Relaxed surfaces of Rh (Fm-3m)

Miller indices refer to the conventional cell with roughly a = 3.8 Å. A slab's termination, or an adsorbate's site, needn't be the most stable one. Unless it was free, the lattice is the bulk crystal's, which may come from another functional.

A (111) slab (Rh4), relaxed in RPBE:
4
Lattice="2.7246 0 0 -1.3623 2.3596 0 0 0 21.0138" pbc="T T F"
Rh 0 0 7.227
Rh 0 1.573 9.415
Rh 1.362 0.787 11.599
Rh 0 0 13.787

A (111) slab with H added as an adsorbate (HRh28), relaxed in RPBE with the first 14 atoms held:
29
Lattice="-1.3623 7.0787 0 -6.8115 2.3596 0 0 0 21.0138" pbc="T T F"
Rh 0 0 5.977
Rh -4.087 2.36 5.977
Rh -1.362 2.36 5.977
Rh -5.449 4.719 5.977
Rh -2.725 4.719 5.977
Rh -6.811 7.079 5.977
Rh -4.087 7.079 5.977
Rh -2.725 1.573 8.165
Rh -6.811 3.933 8.165
Rh -4.087 3.933 8.165
Rh -1.362 3.933 8.165
Rh -5.449 6.292 8.165
Rh -2.725 6.292 8.165
Rh -6.811 8.652 8.165
Rh -5.449 3.147 10.346
Rh -6.811 5.505 10.346
Rh -4.088 5.506 10.346
Rh -1.362 5.506 10.347
Rh -1.364 0.787 10.352
Rh -2.724 3.145 10.352
Rh -5.448 7.866 10.352
Rh -5.449 4.719 12.534
Rh -2.723 4.734 12.537
Rh -6.826 7.072 12.537
Rh -8.161 9.429 12.537
Rh -4.109 2.375 12.562
Rh -1.338 2.371 12.562
Rh -4.089 7.052 12.562
H -2.725 1.573 13.509

A (111) slab with H added as an adsorbate (HRh28), relaxed in RPBE with the first 14 atoms held:
29
Lattice="-1.3623 7.0787 0 -6.8115 2.3596 0 0 0 21.0138" pbc="T T F"
Rh 0 0 5.977
Rh -4.087 2.36 5.977
Rh -1.362 2.36 5.977
Rh -5.449 4.719 5.977
Rh -2.725 4.719 5.977
Rh -6.811 7.079 5.977
Rh -4.087 7.079 5.977
Rh -2.725 1.573 8.165
Rh -6.811 3.933 8.165
Rh -4.087 3.933 8.165
Rh -1.362 3.933 8.165
Rh -5.449 6.292 8.165
Rh -2.725 6.292 8.165
Rh -6.811 8.652 8.165
Rh -1.362 0.787 10.35
Rh -5.448 3.145 10.348
Rh -2.723 3.148 10.348
Rh -6.811 5.505 10.348
Rh -4.089 5.506 10.348
Rh -1.363 5.506 10.348
Rh -5.448 7.867 10.348
Rh -4.101 2.366 12.531
Rh -5.436 4.73 12.531
Rh -2.722 4.704 12.531
Rh -6.811 7.079 12.535
Rh -1.36 2.379 12.567
Rh -4.104 7.072 12.567
Rh -8.158 9.427 12.567
H -1.362 0.787 13.529

A (111) slab with H added as an adsorbate (HRh28), relaxed in RPBE with the first 14 atoms held:
29
Lattice="-1.3623 7.0787 0 -6.8115 2.3596 0 0 0 21.0138" pbc="T T F"
Rh 0 0 5.977
Rh -4.087 2.36 5.977
Rh -1.362 2.36 5.977
Rh -5.449 4.719 5.977
Rh -2.725 4.719 5.977
Rh -6.811 7.079 5.977
Rh -4.087 7.079 5.977
Rh -2.725 1.573 8.165
Rh -6.811 3.933 8.165
Rh -4.087 3.933 8.165
Rh -1.362 3.933 8.165
Rh -5.449 6.292 8.165
Rh -2.725 6.292 8.165
Rh -6.811 8.652 8.165
Rh -1.36 0.789 10.353
Rh -5.451 3.141 10.355
Rh -2.726 3.146 10.364
Rh -6.813 5.507 10.353
Rh -4.089 5.504 10.353
Rh -1.367 5.508 10.354
Rh -5.448 7.865 10.354
Rh -4.089 2.358 12.54
Rh -1.363 2.361 12.541
Rh -5.45 4.721 12.538
Rh -2.728 4.719 12.541
Rh -6.812 7.077 12.539
Rh -4.091 7.079 12.539
Rh -1.366 7.078 12.609
H -1.403 7.066 14.186

A (111) slab with S added as an adsorbate (Rh28S), relaxed in RPBE with the first 14 atoms held:
29
Lattice="-1.3623 7.0787 0 -6.8115 2.3596 0 0 0 21.0138" pbc="T T F"
Rh 0 0 5.977
Rh -4.087 2.36 5.977
Rh -1.362 2.36 5.977
Rh -5.449 4.719 5.977
Rh -2.725 4.719 5.977
Rh -6.811 7.079 5.977
Rh -4.087 7.079 5.977
Rh -2.725 1.573 8.165
Rh -6.811 3.933 8.165
Rh -4.087 3.933 8.165
Rh -1.362 3.933 8.165
Rh -5.449 6.292 8.165
Rh -2.725 6.292 8.165
Rh -6.811 8.652 8.165
Rh -1.362 5.506 10.349
Rh -1.368 0.787 10.352
Rh -2.722 3.141 10.352
Rh -5.446 3.15 10.354
Rh -6.809 5.501 10.354
Rh -4.092 5.506 10.354
Rh -5.446 7.87 10.352
Rh -5.449 4.719 12.524
Rh -2.726 4.772 12.537
Rh -6.857 7.051 12.537
Rh -8.127 9.413 12.537
Rh -4.106 2.38 12.624
Rh -1.335 2.366 12.624
Rh -4.095 7.052 12.624
S -2.725 1.573 14.23

A (111) slab with S added as an adsorbate (Rh28S), relaxed in RPBE with the first 14 atoms held:
29
Lattice="-1.3623 7.0787 0 -6.8115 2.3596 0 0 0 21.0138" pbc="T T F"
Rh 0 0 5.977
Rh -4.087 2.36 5.977
Rh -1.362 2.36 5.977
Rh -5.449 4.719 5.977
Rh -2.725 4.719 5.977
Rh -6.811 7.079 5.977
Rh -4.087 7.079 5.977
Rh -2.725 1.573 8.165
Rh -6.811 3.933 8.165
Rh -4.087 3.933 8.165
Rh -1.362 3.933 8.165
Rh -5.449 6.292 8.165
Rh -2.725 6.292 8.165
Rh -6.811 8.652 8.165
Rh -1.362 5.505 10.327
Rh -1.357 0.787 10.358
Rh -5.451 3.143 10.358
Rh -2.728 3.15 10.358
Rh -6.813 5.509 10.358
Rh -4.083 5.505 10.358
Rh -5.451 7.86 10.358
Rh -1.359 2.328 12.532
Rh -4.062 2.378 12.532
Rh -5.449 4.719 12.544
Rh -4.116 7.091 12.532
Rh -6.808 2.395 12.625
Rh -2.757 4.704 12.625
Rh -6.783 7.058 12.625
S -1.363 5.506 14.222
